Relaxed point defects in HgZnSeS (R3m)

Each is one defect in a periodic cell, named by the atoms that it adds and removes. Nearby atoms may have rearranged, and its site needn't be the most stable one. Unless it was free, the lattice is the bulk crystal's, which may come from another functional.

Se in place of one Zn atom (Hg12S12Se13Zn11, charge +1, atomic moments summing to 0.7 μB), loosely relaxed in r2SCAN+rVV10:
48
Lattice="-8.1373 2.349 -6.6719 -2.0343 -8.2217 -6.6719 -10.1717 1.1745 6.6719" pbc="T T T"
Hg -10.172 -5.825 -13.212
Zn -10.153 -3.523 -10.081
Se -12.166 -4.719 -9.31
Se -8.131 -4.696 -9.325
Hg -12.33 -4.579 -6.712
Hg -7.942 -4.57 -6.735
Hg -10.151 -1.143 -6.694
Hg -16.255 -4.629 -6.535
S -10.151 -5.875 -5.848
S -14.229 -5.897 -5.702
S -6.079 -5.884 -5.704
S -16.269 -2.282 -5.694
S -12.187 -2.317 -5.687
S -8.141 -2.315 -5.705
S -10.2 1.181 -5.704
Se -10.183 -6.39 -3.643
Zn -14.354 -5.83 -3.405
Zn -5.988 -5.805 -3.414
Zn -12.206 -2.377 -3.382
Zn -16.27 -2.313 -3.391
Zn -8.134 -2.347 -3.402
Zn -4.086 -2.349 -3.402
Zn -14.227 1.129 -3.385
Zn -10.211 1.162 -3.403
Zn -6.11 1.182 -3.413
Se -8.153 0.009 -2.693
Se -2.087 -3.561 -2.63
Se -14.258 -3.513 -2.634
Se -10.159 -3.484 -2.647
Se -6.109 -3.502 -2.618
Se -16.294 0.024 -2.626
Se -12.209 -0.035 -2.628
Se -4.127 -0.011 -2.637
Se -7.889 -7.118 -2.538
Hg -10.14 -3.475 -0.059
Hg -8.135 -0.112 -0.109
Hg -14.212 -3.507 -0.006
Hg -6.065 -3.48 0.013
Hg -16.241 0.008 -0.003
Hg -12.196 -0.018 -0.008
Hg -4.071 0.002 -0.023
S -12.178 -4.648 0.963
S -14.241 -1.172 0.97
S -10.169 -1.156 0.987
S -6.112 -1.14 0.985
S -16.268 2.354 0.951
Zn -10.231 -1.251 3.285
Se -10.45 1.054 4.14

Hg in place of one S atom (Hg13S11Se12Zn12, charge -2), relaxed in r2SCAN+rVV10:
48
Lattice="-8.1373 2.349 -6.6719 -2.0343 -8.2217 -6.6719 -10.1717 1.1745 6.6719" pbc="T T T"
Hg -10.101 -5.837 -12.911
Zn -10.249 -3.487 -10.261
Se -8.138 -4.709 -9.76
Se -12.337 -4.665 -9.599
Hg -8.972 -5.159 -7.294
Hg -11.62 -4.26 -6.996
Hg -4.313 -4.709 -6.606
Hg -6.227 -1.418 -6.611
Hg -10.043 -1.207 -6.607
Hg -15.985 -4.844 -6.5
S -6.478 -5.723 -5.892
S -8.202 -2.744 -5.866
S -16.325 -2.382 -5.826
S -10.209 1.14 -5.697
S -13.858 -5.748 -5.641
S -12.257 -2.159 -5.643
Hg -10.561 -5.978 -5.08
Zn -6.252 -5.859 -3.599
Zn -8.201 -2.451 -3.574
Zn -6.117 1.066 -3.563
Zn -16.207 -2.318 -3.532
Zn -14.194 -5.88 -3.365
Zn -12.213 -2.366 -3.352
Zn -4.036 -2.336 -3.423
Zn -10.221 1.121 -3.388
Zn -14.235 1.145 -3.345
Se -8.163 -0.121 -2.838
Zn -10.306 -5.981 -2.651
Se -6.116 -3.529 -2.746
Se -2.031 -3.552 -2.64
Se -14.271 -3.518 -2.616
Se -16.281 -0.041 -2.617
Se -4.079 0.005 -2.638
Se -8.123 -7.095 -2.489
Se -10.19 -3.509 -2.482
Se -12.214 -0.025 -2.502
Hg -7.455 0.346 -0.184
Hg -6.175 -3.566 -0.132
Hg -12.031 0.108 0.141
Hg -4.005 0.131 0.07
Hg -10.118 -3.167 0.16
S -12.252 -4.529 0.787
S -16.166 2.191 0.81
S -14.151 -1.133 0.945
S -5.941 -1.324 1.036
S -9.873 -0.886 1.042
Zn -10.155 -1.142 3.312
Se -10.357 1.059 4.428

Hg in place of one S atom (Hg13S11Se12Zn12, charge -4), loosely relaxed in r2SCAN+rVV10:
48
Lattice="-8.1373 2.349 -6.6719 -2.0343 -8.2217 -6.6719 -10.1717 1.1745 6.6719" pbc="T T T"
Hg -10.223 -5.863 -13.056
Zn -10.178 -3.493 -10.249
Se -8.044 -4.628 -9.728
Se -12.234 -4.593 -9.561
Hg -9.01 -5.11 -7.147
Hg -10.131 -1.334 -6.557
Hg -6.192 -1.227 -6.58
Hg -4.197 -4.701 -6.544
Hg -16.021 -4.538 -6.497
S -6.39 -5.662 -5.877
S -8.112 -2.634 -5.871
S -15.978 -2.14 -5.82
S -10.328 1.115 -5.847
S -12.199 -2.573 -5.718
S -14.134 -5.776 -5.533
Hg -11.251 -4.85 -5.246
Zn -6.107 -5.813 -3.593
Zn -8.09 -2.346 -3.587
Zn -10.155 1.214 -3.551
Zn -6.098 1.18 -3.582
Zn -16.153 -2.256 -3.541
Zn -12.177 -2.325 -3.412
Zn -4.061 -2.321 -3.443
Zn -14.235 1.235 -3.435
Zn -14.283 -5.855 -3.274
Zn -10.218 -5.868 -3.045
Se -8.081 -0.037 -2.895
Se -6.089 -3.5 -2.736
Se -12.234 0.021 -2.676
Se -2.082 -3.554 -2.595
Se -14.223 -3.472 -2.575
Se -16.249 0.033 -2.595
Se -4.126 0.014 -2.609
Se -8.047 -7 -2.475
Se -10.102 -3.422 -2.478
Hg -9.59 1.529 -0.801
Hg -5.563 -3.174 -0.062
Hg -12.062 0.134 0.08
Hg -4.203 0.166 0.095
Hg -9.931 -3.316 0.168
S -12.159 -4.567 0.787
S -16.171 2.372 0.783
S -14.158 -1.09 0.92
S -6.327 -0.991 0.934
S -10.087 -1.076 1.144
Hg -7.808 0.975 1.417
Zn -10.222 -1.186 3.398
Se -10.268 1.144 4.29

Hg in place of one S atom (Hg13S11Se12Zn12, charge -1, atomic moments summing to 0.6 μB), loosely relaxed in r2SCAN+rVV10:
48
Lattice="-8.1373 2.349 -6.6719 -2.0343 -8.2217 -6.6719 -10.1717 1.1745 6.6719" pbc="T T T"
Hg -10.082 -5.799 -12.949
Zn -10.144 -3.468 -10.22
Se -12.225 -4.717 -9.607
Se -8.142 -4.72 -9.564
Hg -11.916 -4.253 -7.071
Hg -8.712 -5.216 -6.945
Hg -4.216 -4.699 -6.66
Hg -6.237 -1.439 -6.676
Hg -10.005 -1.197 -6.658
Hg -16.144 -4.838 -6.561
S -6.292 -5.805 -5.818
S -8.215 -2.779 -5.848
S -16.304 -2.398 -5.794
S -14.018 -5.774 -5.693
S -12.206 -2.166 -5.67
S -10.17 1.134 -5.72
Hg -10.915 -5.852 -5.093
Zn -6.17 -5.867 -3.525
Zn -8.168 -2.487 -3.548
Zn -16.254 -2.353 -3.492
Zn -6.113 1.105 -3.521
Zn -14.199 -5.882 -3.389
Zn -12.206 -2.379 -3.373
Zn -4.039 -2.337 -3.422
Zn -14.238 1.134 -3.383
Zn -10.191 1.05 -3.422
Se -8.135 -0.144 -2.824
Zn -10.245 -5.919 -2.681
Se -6.089 -3.547 -2.704
Se -2.002 -3.516 -2.664
Se -8.123 -7.088 -2.575
Se -14.258 -3.527 -2.644
Se -16.284 -0.039 -2.646
Se -12.217 -0.032 -2.555
Se -4.068 0.003 -2.647
Se -10.175 -3.49 -2.481
Hg -7.591 0.44 -0.198
Hg -6.169 -3.513 -0.075
Hg -4.018 0.036 0.025
Hg -12.101 0.069 0.103
Hg -10.051 -3.176 0.185
S -12.181 -4.518 0.829
S -14.191 -1.145 0.942
S -16.222 2.158 0.851
S -6.041 -1.233 0.994
S -9.893 -0.841 0.99
Zn -10.13 -1.11 3.278
Se -10.303 1.096 4.382

Hg in place of one S atom (Hg13S11Se12Zn12, charge -3, atomic moments summing to 0.7 μB), relaxed in r2SCAN+rVV10:
48
Lattice="-8.1373 2.349 -6.6719 -2.0343 -8.2217 -6.6719 -10.1717 1.1745 6.6719" pbc="T T T"
Hg -10.132 -5.821 -13.056
Zn -10.228 -3.495 -10.229
Se -8.131 -4.66 -9.605
Se -12.29 -4.619 -9.571
Hg -8.756 -5.003 -6.939
Hg -4.198 -4.717 -6.602
Hg -10.22 -1.284 -6.631
Hg -6.205 -1.217 -6.603
Hg -15.939 -4.574 -6.472
S -6.356 -5.75 -5.861
S -8.179 -2.567 -5.854
S -10.272 1.149 -5.892
S -16.063 -2.196 -5.756
S -12.223 -2.549 -5.719
S -14.007 -5.82 -5.6
Hg -11.253 -4.835 -5.208
Zn -6.189 -5.822 -3.553
Zn -10.19 1.2 -3.607
Zn -6.128 1.166 -3.557
Zn -8.164 -2.391 -3.546
Zn -16.228 -2.29 -3.473
Zn -4.082 -2.336 -3.485
Zn -12.2 -2.318 -3.411
Zn -14.236 1.222 -3.41
Zn -14.266 -5.881 -3.329
Zn -10.226 -5.867 -3.01
Se -8.137 -0.054 -2.902
Se -6.12 -3.5 -2.752
Se -2.079 -3.533 -2.653
Se -12.208 0.032 -2.655
Se -4.126 0.004 -2.656
Se -14.25 -3.498 -2.609
Se -16.281 0.028 -2.61
Se -8.073 -7.02 -2.436
Se -10.148 -3.429 -2.439
Hg -9.185 1.774 -0.924
Hg -5.691 -3.25 -0.074
Hg -12.068 0.1 0.036
Hg -4.214 0.063 0.037
Hg -9.935 -3.267 0.2
S -12.158 -4.537 0.815
S -16.13 2.366 0.816
S -14.188 -1.113 0.882
S -6.312 -1.036 0.953
S -10.027 -0.963 1.067
Hg -7.8 0.95 1.468
Zn -10.217 -1.143 3.339
Se -10.275 1.147 4.295

Zn in place of one S atom (Hg12S11Se12Zn13, charge +2), loosely relaxed in r2SCAN+rVV10:
48
Lattice="-8.1373 2.349 -6.6719 -2.0343 -8.2217 -6.6719 -10.1717 1.1745 6.6719" pbc="T T T"
Zn -10.225 -3.583 -10.124
Se -12.251 -4.676 -9.288
Se -8.184 -4.726 -9.326
Hg -10.206 -0.946 -6.795
Hg -11.561 -5.232 -6.693
Hg -8.756 -5.115 -6.713
Hg -16.005 -4.796 -6.666
Hg -4.324 -4.709 -6.72
Hg -20.186 -4.673 -6.596
S -13.913 -5.858 -5.773
S -6.438 -5.769 -5.755
S -8.231 -2.45 -5.754
S -16.274 -2.426 -5.723
S -12.15 -2.387 -5.697
S -10.143 1.288 -5.723
Zn -10.238 -3.566 -5.079
Zn -14.187 -5.863 -3.467
Zn -6.138 -5.88 -3.453
Zn -6.031 1.192 -3.461
Zn -16.294 -2.422 -3.387
Zn -8.018 -2.296 -3.447
Zn -4.023 -2.337 -3.39
Zn -12.319 -2.244 -3.386
Zn -14.284 1.124 -3.427
Zn -10.225 1.243 -3.422
Zn -10.162 -5.89 -2.837
Se -2.004 -3.55 -2.71
Se -14.253 -3.545 -2.655
Se -6.063 -3.537 -2.665
Se -16.308 -0.055 -2.698
Se -4.015 0.014 -2.693
Se -8.133 0.056 -2.738
Se -8.128 -7.098 -2.648
Se -10.165 -3.49 -2.606
Se -12.225 0.048 -2.621
Hg -8.019 -0.348 -0.202
Hg -6.185 -3.526 -0.072
Hg -16.26 -0.005 -0.1
Hg -3.963 0.17 -0.065
Hg -12.373 0.034 0.003
Hg -10.209 -3.461 0.506
S -12.35 -4.65 0.901
S -5.993 -1.182 0.941
S -10.166 -1.008 0.926
S -16.144 2.307 0.902
S -14.308 -1.212 0.968
Zn -10.151 -1.157 3.255
Se -10.177 1.162 4.068

Zn in place of one S atom (Hg12S11Se12Zn13, charge +4), relaxed in r2SCAN+rVV10:
48
Lattice="-8.1373 2.349 -6.6719 -2.0343 -8.2217 -6.6719 -10.1717 1.1745 6.6719" pbc="T T T"
Zn -10.21 -3.592 -10.078
Se -12.221 -4.774 -9.363
Se -8.157 -4.751 -9.417
Hg -10.096 -0.773 -7.003
Hg -7.668 -4.553 -6.946
Hg -12.67 -4.53 -6.875
Hg -8.125 2.333 -6.667
Hg -16.259 -4.863 -6.633
Hg -4.066 -4.769 -6.644
S -16.187 -2.457 -5.777
S -6.137 -5.957 -5.682
S -12.161 -2.372 -5.695
S -8.182 -2.379 -5.749
S -10.188 1.219 -5.638
Zn -10.163 -3.048 -4.952
Zn -16.249 -2.439 -3.472
Zn -14.243 -5.894 -3.388
Zn -6.138 -5.941 -3.392
Zn -7.936 -2.363 -3.381
Zn -4.052 -2.362 -3.435
Zn -14.317 1.115 -3.391
Zn -6.058 1.104 -3.398
Zn -12.385 -2.395 -3.306
Zn -10.235 1.074 -3.335
Zn -10.165 -5.9 -2.773
Se -2.013 -3.574 -2.794
Se -6.017 -3.614 -2.65
Se -16.324 -0.092 -2.724
Se -12.276 -0.054 -2.677
Se -4.052 -0.055 -2.687
Se -8.134 -0.021 -2.705
Se -8.139 -7.124 -2.621
Se -14.311 -3.609 -2.589
Se -10.159 -3.503 -2.568
Hg -8.088 -0.414 -0.193
Hg -16.036 0.143 -0.191
Hg -6.251 -3.357 -0.095
Hg -12.344 -0.11 -0.1
Hg -4.008 -0.002 -0.123
Hg -10.11 -3.473 0.567
S -14.325 -1.252 0.949
S -10.199 -1.031 0.946
S -12.209 -4.737 0.958
S -6.043 -1.127 0.984
S -12.174 2.206 0.987
S -16.319 2.301 0.974
Zn -10.133 -1.151 3.259
Se -10.192 1.154 4.047

Zn in place of one S atom (Hg12S11Se12Zn13, charge -2), relaxed in r2SCAN+rVV10:
48
Lattice="-8.1373 2.349 -6.6719 -2.0343 -8.2217 -6.6719 -10.1717 1.1745 6.6719" pbc="T T T"
Zn -10.142 -3.636 -10.063
Se -12.203 -4.752 -9.26
Se -8.109 -4.7 -9.213
Hg -16.17 -4.401 -6.696
Hg -9.984 -1.227 -6.738
Hg -8.289 2.253 -6.644
Hg -12.357 -5.511 -6.51
Hg -13.733 -0.773 -6.499
Hg -8.131 -4.851 -6.281
S -12.093 -2.617 -5.918
S -5.911 -5.954 -5.763
S -16.089 -2.154 -5.751
S -7.892 -2.087 -5.696
S -10.322 1.113 -5.747
Zn -10.381 -4.243 -5.515
Zn -12.224 -2.367 -3.609
Zn -14.355 -5.964 -3.463
Zn -5.989 -5.85 -3.452
Zn -16.345 -2.391 -3.46
Zn -4.139 -2.416 -3.454
Zn -14.291 1.146 -3.526
Zn -8 -2.132 -3.402
Zn -10.091 1.153 -3.436
Zn -6.243 1.203 -3.384
Zn -10.186 -6.044 -3.181
Se -14.237 -3.576 -2.788
Se -10.154 -3.596 -2.815
Se -12.248 -0.048 -2.783
Se -2.062 -3.575 -2.713
Se -4.175 -0.061 -2.653
Se -16.296 -0.01 -2.661
Se -8.062 -7.079 -2.635
Se -6.129 -3.548 -2.606
Se -8.179 0.083 -2.381
Hg -14.131 -3.564 -0.166
Hg -12.153 -0.31 -0.135
Hg -10.098 -3.528 0.03
Hg -4.298 -0.079 -0.003
Hg -16.068 0.313 -0.029
S -10.032 -1.15 0.82
S -12.15 -4.747 0.929
S -14.283 -1.265 0.89
S -6.511 -0.891 0.892
S -12.639 2.039 0.941
Hg -8.108 1.14 0.988
S -16.261 2.59 0.964
Zn -10.216 -1.264 3.111
Se -10.273 1.089 4.026

Zn in place of one S atom (Hg12S11Se12Zn13, charge -4), loosely relaxed in r2SCAN+rVV10:
48
Lattice="-8.1373 2.349 -6.6719 -2.0343 -8.2217 -6.6719 -10.1717 1.1745 6.6719" pbc="T T T"
Hg -10.282 -5.875 -13.098
Zn -10.191 -3.505 -10.254
Se -12.288 -4.611 -9.668
Se -8.079 -4.638 -9.631
Hg -8.939 -4.88 -7.012
Hg -4.178 -4.736 -6.555
Hg -10.186 -1.385 -6.577
Hg -6.094 -1.126 -6.58
Hg -15.999 -4.533 -6.509
Hg -13.472 -0.879 -6.484
S -6.393 -5.663 -5.885
S -10.369 1.086 -5.896
S -8.044 -2.466 -5.814
S -15.928 -2.15 -5.779
S -14.109 -5.801 -5.571
S -12.013 -2.942 -5.641
Zn -10.991 -4.934 -5.397
Zn -6.194 -5.754 -3.579
Zn -10.183 1.178 -3.607
Zn -4.111 -2.352 -3.451
Zn -16.182 -2.277 -3.508
Zn -8.057 -2.308 -3.518
Zn -6.154 1.181 -3.545
Zn -14.265 1.252 -3.451
Zn -12.148 -2.408 -3.396
Zn -14.317 -5.877 -3.319
Zn -10.283 -5.833 -3.138
Se -8.145 0.006 -2.792
Se -12.247 -0.017 -2.72
Se -2.095 -3.56 -2.616
Se -14.236 -3.501 -2.58
Se -6.102 -3.496 -2.637
Se -16.271 0.036 -2.601
Se -4.159 0.001 -2.629
Se -8.108 -6.993 -2.493
Se -10.079 -3.45 -2.474
Hg -9.61 1.798 -0.811
Hg -12.068 0.125 0.013
Hg -4.266 0.154 0.079
Hg -9.869 -3.348 0.183
S -12.127 -4.581 0.784
S -16.189 2.457 0.825
S -14.149 -1.12 0.911
S -6.411 -0.955 0.922
S -10.098 -1.067 1.083
Hg -7.902 0.979 1.361
Zn -10.241 -1.184 3.35
Se -10.296 1.143 4.253

Zn in place of one S atom (Hg12S11Se12Zn13, charge -1, atomic moments summing to 0.7 μB), relaxed in r2SCAN+rVV10:
48
Lattice="-8.1373 2.349 -6.6719 -2.0343 -8.2217 -6.6719 -10.1717 1.1745 6.6719" pbc="T T T"
Hg -10.109 -5.896 -13.218
Zn -10.229 -3.572 -10.185
Se -8.138 -4.745 -9.614
Se -12.245 -4.732 -9.389
Hg -8.634 -5.22 -7.031
Hg -11.777 -4.911 -6.731
Hg -4.241 -4.752 -6.711
Hg -10.144 -1.037 -6.747
Hg -16.128 -4.803 -6.551
S -6.297 -5.79 -5.757
S -16.185 -2.383 -5.842
S -12.205 -2.316 -5.766
S -14.042 -5.911 -5.736
S -8.188 -2.396 -5.69
S -10.222 1.232 -5.705
Zn -10.054 -3.816 -5.239
Zn -6.139 -5.882 -3.452
Zn -16.241 -2.395 -3.535
Zn -12.248 -2.335 -3.455
Zn -6.208 1.033 -3.453
Zn -14.204 1.126 -3.49
Zn -14.257 -5.922 -3.44
Zn -4.089 -2.357 -3.41
Zn -8.071 -2.165 -3.373
Zn -10.079 1.092 -3.398
Zn -10.197 -6.088 -3.184
Se -14.25 -3.562 -2.686
Se -10.18 -3.633 -2.729
Se -2.038 -3.571 -2.708
Se -6.123 -3.529 -2.68
Se -16.3 -0.052 -2.748
Se -12.198 -0.023 -2.647
Se -4.093 -0.017 -2.641
Se -8.079 -7.139 -2.534
Se -8.145 0.031 -2.376
Hg -16.234 -0.108 -0.148
Hg -5.992 -3.314 -0.039
Hg -12.155 -0.067 0.006
Hg -4.184 0.027 0.055
Hg -10.106 -3.442 0.295
S -12.259 -4.647 0.837
S -14.231 -1.21 0.941
S -9.999 -1.05 0.859
S -6.303 -1.048 0.911
S -16.24 2.205 0.903
Hg -8.038 0.991 1.162
Zn -10.208 -1.193 3.151
Se -10.26 1.089 4.14

Zn in place of one S atom (Hg12S11Se12Zn13, charge -3, atomic moments summing to 0.7 μB), relaxed in r2SCAN+rVV10:
48
Lattice="-8.1373 2.349 -6.6719 -2.0343 -8.2217 -6.6719 -10.1717 1.1745 6.6719" pbc="T T T"
Zn -10.189 -3.509 -10.245
Se -12.307 -4.639 -9.678
Se -8.133 -4.647 -9.486
Hg -11.114 -6.23 -7.702
Hg -8.775 -4.8 -6.704
Hg -10.308 -1.363 -6.665
Hg -4.128 -4.74 -6.574
Hg -15.83 -4.506 -6.565
Hg -6.133 -1.102 -6.627
Hg -13.481 -0.843 -6.465
Hg -8.148 2.317 -6.372
S -10.333 1.105 -5.942
S -6.332 -5.705 -5.845
S -8.136 -2.393 -5.797
S -15.925 -2.17 -5.715
S -13.972 -5.9 -5.602
S -12.044 -2.953 -5.639
Zn -11.588 -5.161 -5.357
Zn -10.23 1.16 -3.66
Zn -6.229 -5.745 -3.532
Zn -8.101 -2.357 -3.485
Zn -4.124 -2.347 -3.461
Zn -6.124 1.219 -3.549
Zn -12.176 -2.406 -3.4
Zn -16.243 -2.31 -3.45
Zn -14.277 1.259 -3.447
Zn -14.293 -5.908 -3.313
Zn -10.342 -5.795 -3.146
Se -8.16 0.02 -2.858
Se -2.091 -3.545 -2.675
Se -12.253 -0.005 -2.723
Se -4.153 0.005 -2.651
Se -14.253 -3.527 -2.588
Se -6.115 -3.482 -2.621
Se -16.298 0.038 -2.622
Se -8.14 -6.979 -2.495
Se -10.114 -3.447 -2.47
Hg -12.088 0.003 -0.034
Hg -4.268 0.113 0.051
Hg -9.838 -3.362 0.191
S -12.091 -4.587 0.8
S -16.069 2.466 0.831
S -14.202 -1.124 0.899
S -6.429 -0.907 0.935
S -10.043 -1.015 1.009
Hg -7.961 1.011 1.404
Zn -10.237 -1.143 3.295
Se -10.301 1.13 4.297

Zn in place of one Se atom (Hg12S12Se11Zn13, charge +4), relaxed in r2SCAN+rVV10:
48
Lattice="-8.1373 2.349 -6.6719 -2.0343 -8.2217 -6.6719 -10.1717 1.1745 6.6719" pbc="T T T"
Zn -10.702 -3.275 -10.227
Se -12.244 -4.761 -9.214
Hg -15.894 -4.83 -6.864
Hg -12.109 -4.641 -6.606
Hg -10.312 -1.255 -6.611
Hg -7.992 -4.611 -5.932
S -5.964 -5.961 -5.685
S -10.129 -5.847 -5.669
S -16.347 -2.389 -5.697
S -8.14 -2.18 -5.683
S -14.131 -5.898 -5.618
S -12.334 -2.362 -5.628
S -10.308 1.095 -5.639
Zn -18.276 -3.504 -5.397
Zn -6.15 0.599 -3.553
Zn -15.744 -2.049 -3.548
Zn -10.251 -5.923 -3.361
Zn -6.086 -5.947 -3.36
Zn -8.19 -2.289 -3.358
Zn -10.211 1.155 -3.367
Zn -14.303 -5.917 -3.347
Zn -4.088 -2.36 -3.303
Zn -12.191 -2.337 -3.331
Zn -14.228 1.177 -3.334
Se -8.179 -7.041 -2.685
Se -10.182 -3.565 -2.687
Se -6.161 -3.557 -2.72
Se -14.197 -3.577 -2.581
Se -2.068 -3.53 -2.555
Se -12.231 -0.012 -2.607
Se -4.093 -0.027 -2.551
Se -16.303 0.057 -2.586
Se -8.21 0.007 -2.54
Hg -5.922 -3.423 -0.206
Hg -10.097 -3.125 -0.194
Hg -0.321 -0.179 -0.108
Hg -14.348 -3.316 -0.027
Hg -16.148 -0.188 -0.034
Hg -12.115 0.054 -0.044
Hg -4.207 -0.085 0.063
Hg -8.036 0.056 0.069
S -12.103 -4.757 0.974
S -6.178 -1.283 1.041
S -16.276 2.469 0.974
S -14.136 -1.111 1.064
S -10.139 -1.064 1.054
Zn -10.239 -1.2 3.324
Se -10.224 1.148 4.033

Zn in place of one Se atom (Hg12S12Se11Zn13, charge -2), loosely relaxed in r2SCAN+rVV10:
48
Lattice="-8.1373 2.349 -6.6719 -2.0343 -8.2217 -6.6719 -10.1717 1.1745 6.6719" pbc="T T T"
Zn -7.94 -4.593 -10.188
Zn -10.116 -3.436 -9.761
Se -12.323 -4.66 -9.346
Hg -8.928 -5.184 -7.925
Hg -12.225 -4.708 -6.676
Hg -4.199 -4.782 -6.566
Hg -16.34 -4.663 -6.575
Hg -20.27 -4.647 -6.622
Hg -9.942 -1.203 -6.531
Hg -6.262 -1.203 -6.544
S -16.041 -2.203 -6.011
S -6.437 -5.673 -5.834
S -8.128 -2.74 -5.84
S -14.272 -5.877 -5.68
S -10.202 -5.875 -5.669
S -12.146 -2.336 -5.722
S -10.151 1.178 -5.69
Zn -16.086 -2.236 -3.688
Zn -6.191 -5.864 -3.553
Zn -8.172 -2.445 -3.557
Zn -4.004 -2.313 -3.481
Zn -10.186 -5.885 -3.374
Zn -14.247 -5.842 -3.366
Zn -12.193 -2.372 -3.407
Zn -14.256 1.193 -3.407
Zn -10.131 1.189 -3.376
Zn -6.003 1.157 -3.065
Se -6.057 -3.501 -2.781
Se -8.163 -0.139 -2.665
Se -12.199 0.004 -2.666
Se -8.159 -7.051 -2.597
Se -14.224 -3.494 -2.624
Se -10.187 -3.545 -2.599
Se -16.24 -0.001 -2.612
Se -2.047 -3.419 -2.542
Se -3.976 -0.068 -2.537
Hg -5.801 -3.333 -0.204
Hg -12.178 0.011 -0.03
Hg -8.159 0.009 0.01
Hg -10.193 -3.602 0.094
Hg -3.954 0.215 0.146
S -14.23 -1.154 0.9
S -10.188 -1.201 0.994
S -6.059 -1.109 0.951
S -12.257 -4.676 1.125
S -16.28 2.333 1.15
Zn -10.147 -1.204 3.309
Se -10.177 1.167 4.087

Zn in place of one Se atom (Hg12S12Se11Zn13, charge -1, atomic moments summing to 0.6 μB), loosely relaxed in r2SCAN+rVV10:
48
Lattice="-8.1373 2.349 -6.6719 -2.0343 -8.2217 -6.6719 -10.1717 1.1745 6.6719" pbc="T T T"
Zn -10.243 -3.401 -10.181
Zn -8.126 -4.422 -9.848
Se -12.233 -4.711 -9.359
Hg -8.253 -5.733 -7.643
Hg -4.356 -4.573 -6.782
Hg -12.118 -4.69 -6.714
Hg -16.194 -4.608 -6.571
Hg -9.989 -1.379 -6.604
Hg -6.273 -0.998 -6.372
S -8.03 -2.727 -5.902
S -16.175 -2.17 -5.863
S -12.218 -2.322 -5.765
S -14.196 -5.876 -5.71
S -10.122 -5.849 -5.714
S -6.289 -5.788 -5.72
S -10.066 1.049 -5.718
Zn -8.174 -2.489 -3.611
Zn -12.221 -2.353 -3.455
Zn -4.011 -2.353 -3.453
Zn -16.217 -2.147 -3.538
Zn -14.246 -5.86 -3.399
Zn -10.18 -5.879 -3.411
Zn -6.135 -5.896 -3.414
Zn -10.122 1.148 -3.411
Zn -14.271 1.213 -3.38
Zn -6.094 0.982 -3.107
Se -6.078 -3.516 -2.755
Se -14.273 -3.476 -2.727
Se -10.206 -3.536 -2.676
Se -12.21 0.006 -2.681
Se -8.166 -7.027 -2.562
Se -2.043 -3.478 -2.6
Se -8.205 -0.2 -2.628
Se -3.972 -0.079 -2.539
Se -16.256 0.102 -2.487
Hg -5.964 -3.327 -0.161
Hg -12.184 0.006 -0.06
Hg -12.187 -6.944 0.039
Hg -10.236 -3.572 -0.014
Hg -8.208 -0.016 0.079
Hg -3.848 0.091 0.169
S -12.412 -4.549 0.837
S -14.266 -1.077 0.922
S -10.216 -1.21 1.004
S -6.055 -1.078 0.978
S -16.262 2.567 1.242
Zn -10.158 -1.173 3.319
Se -10.17 1.186 4.067

Hg in place of one S atom (Hg25S23Se24Zn24, charge +2), relaxed in r2SCAN+rVV10:
96
Lattice="4.0687 -11.7452 -6.6719 8.1373 -9.3962 6.6719 -10.1717 -10.5707 0" pbc="T T T"
S -2.026 -19.964 -5.727
S 0.009 -16.455 -5.692
S 2.048 -12.902 -5.721
Zn -4.029 -23.518 -3.433
Zn 0.007 -23.498 -3.397
Zn -2.003 -19.961 -3.44
Zn -6.106 -19.927 -3.443
Zn 2.032 -19.948 -3.368
Zn 0.013 -16.472 -3.386
Zn 4.068 -16.485 -3.411
Zn -4.061 -16.442 -3.394
Zn -2.052 -12.899 -3.386
Zn 1.993 -12.945 -3.424
Zn -0.033 -9.377 -3.411
Se -2.028 -24.683 -2.656
Se -4.077 -21.149 -2.712
Se -6.112 -17.612 -2.66
Se -0.014 -14.105 -2.663
Se 4.068 -14.086 -2.702
Se 2.043 -10.579 -2.698
Se -0.002 -21.148 -2.638
Se 4.058 -21.135 -2.612
Se -2.037 -17.631 -2.638
Se 2.043 -17.608 -2.591
Se 6.106 -17.628 -2.631
Se -4.073 -14.097 -2.647
Se -2.015 -10.569 -2.595
Se 0.001 -7.042 -2.631
Hg -3.724 -20.936 -0.194
Hg 4.095 -14.514 -0.181
Hg 1.697 -10.35 -0.176
Hg -1.974 -24.673 -0.055
Hg -6.091 -17.549 -0.066
Hg -0.055 -14.118 -0.066
Hg 0.039 -28.15 -0.041
Hg 4.089 -28.176 -0.028
Hg 2.05 -24.64 -0.022
Hg 0.028 -21.135 -0.014
Hg 4.052 -21.101 0.012
Hg -2.042 -17.593 -0.014
Hg 6.109 -17.629 -0.01
Hg -8.101 -14.07 -0.039
Hg -4.069 -14.078 -0.029
Hg -6.081 -10.562 -0.03
Hg -2.041 -10.575 0.048
Hg -4.04 -7.06 0.007
Hg -0.013 -7.034 -0.009
Hg 6.092 -24.66 0.116
Hg 8.125 -21.091 0.102
Hg 2.006 -17.613 0.055
Hg -2.005 -3.538 0.095
S 2.043 -29.35 0.943
S 0.015 -25.827 0.967
S 4.047 -25.849 0.977
S -2.048 -22.336 0.985
S 2.032 -22.309 0.97
S 6.087 -22.288 0.979
S -4.115 -18.788 0.989
S -0.031 -18.792 0.976
S 4.073 -18.757 0.989
S 8.164 -18.734 0.967
S -6.098 -15.258 0.971
S -2.048 -15.265 0.973
S 2.018 -15.213 0.995
S 6.146 -15.239 0.999
S 0.035 -11.781 0.997
S -8.123 -11.74 0.952
S -4.071 -11.75 0.975
Hg 4.067 -11.75 1.031
S -2.009 -8.221 0.997
S 2.077 -8.2 0.988
S 0.048 -4.701 0.964
Zn -0.009 -25.83 3.267
Zn -2.031 -22.284 3.299
Zn 2.03 -22.319 3.271
Zn -4.045 -18.804 3.3
Zn 0.015 -18.787 3.281
Zn 4.087 -18.808 3.295
Zn -6.1 -15.288 3.27
Zn -2.027 -15.269 3.278
Zn 2.058 -15.288 3.311
Zn 6.08 -15.288 3.313
Zn -0.002 -11.718 3.312
Zn 2.005 -8.239 3.301
Zn 4.069 -11.744 3.826
Se -0.013 -23.488 4.019
Se -2.02 -19.955 4.04
Se 2.042 -19.972 4.022
Se -4.064 -16.454 4.017
Se 0.009 -16.437 4.024
Se -2.024 -12.92 4.028
Se 4.074 -16.459 4.056
Se 2.013 -12.936 4.102
Se 6.129 -12.932 4.084
Se 4.068 -9.367 4.09
Hg -2.005 -19.949 6.657
